Relaxed surfaces of PbGeTeO6 (P312)

Miller indices refer to the conventional cell with roughly a = 5.1 Å, c = 5.4 Å. A slab's termination, or an adsorbate's site, needn't be the most stable one. Unless it was free, the lattice is the bulk crystal's, which may come from another functional.

A (0001) slab (6 Ge, 36 O, 6 Pb and 6 Te atoms), relaxed in r2SCAN+rVV10:
54
Lattice="5.0924 0 0 0 8.8202 0 0 0 30.7228" pbc="T T F"
Pb 5.082 8.812 7.605
O 3.555 2.684 8.837
O 3.515 6.171 8.83
O 3.192 8.807 8.846
O 0.94 1.603 8.88
O 0.617 4.385 8.875
O 0.968 7.228 8.878
Ge 5.072 2.974 9.908
Te 5.068 5.847 9.898
Te 2.576 1.502 9.95
Ge 2.573 7.319 9.953
O 4.148 1.703 11.036
O 1.541 2.738 10.98
O 4.463 4.392 11.022
O 1.575 6.107 10.971
O 4.117 7.128 11.027
O 1.982 8.801 10.976
Pb 2.542 4.427 12.636
Pb 0.005 8.803 12.651
O 0.953 1.696 14.282
O 3.531 2.744 14.287
O 0.598 4.39 14.3
O 3.506 6.102 14.293
O 0.994 7.136 14.288
O 3.149 8.801 14.275
Te 2.544 1.47 15.351
Ge 5.089 2.94 15.362
Te 0.002 5.88 15.371
Ge 2.55 7.35 15.361
O 4.133 1.692 16.43
O 1.552 2.726 16.435
O 4.49 4.391 16.448
O 1.594 6.106 16.441
O 4.108 7.154 16.436
O 1.948 8.801 16.423
Pb 0.004 0.017 18.087
Pb 2.542 4.393 18.072
O 3.521 2.718 19.696
O 0.564 4.391 19.747
O 3.491 6.113 19.687
O 1.005 7.148 19.743
O 3.176 8.802 19.701
O 0.972 1.697 19.751
Te 2.571 1.437 20.825
Ge 5.066 2.908 20.77
Te 5.063 5.912 20.772
Ge 2.567 7.384 20.815
O 1.578 2.818 21.845
O 1.606 6.013 21.842
O 1.929 8.795 21.848
O 4.123 1.761 21.893
O 4.446 4.397 21.876
O 4.083 7.094 21.886
Pb 2.556 4.401 23.118

A (0001) slab (3 Ge, 18 O, 3 Pb and 3 Te atoms), relaxed in r2SCAN+rVV10 with the first 9 atoms held:
27
Lattice="5.0924 0 0 -2.5462 4.4101 0 0 0 29.0798" pbc="T T F"
O 0.956 1.694 12.644
O -1.557 2.735 12.644
O 0.601 4.391 12.644
Te 2.546 1.47 13.718
Ge 0 2.94 13.718
O -0.956 1.694 14.793
O 1.557 2.735 14.793
O -0.601 4.391 14.793
Pb 0 0 16.436
O 0.913 1.639 7.561
O -1.583 2.8 7.561
O 0.67 4.382 7.561
Te 2.546 1.47 8.48
Ge 0 2.94 8.477
O -0.97 1.703 9.677
O 1.557 2.718 9.677
O -0.586 4.399 9.677
Pb 0 0 10.86
O 0.919 1.708 18.262
O -1.527 2.761 18.262
O 0.608 4.352 18.262
Te 2.546 1.47 19.279
Ge 0 2.94 19.312
O -0.842 1.65 20.462
O 1.538 2.856 20.462
O -0.696 4.314 20.462
Pb 0 0 21.706
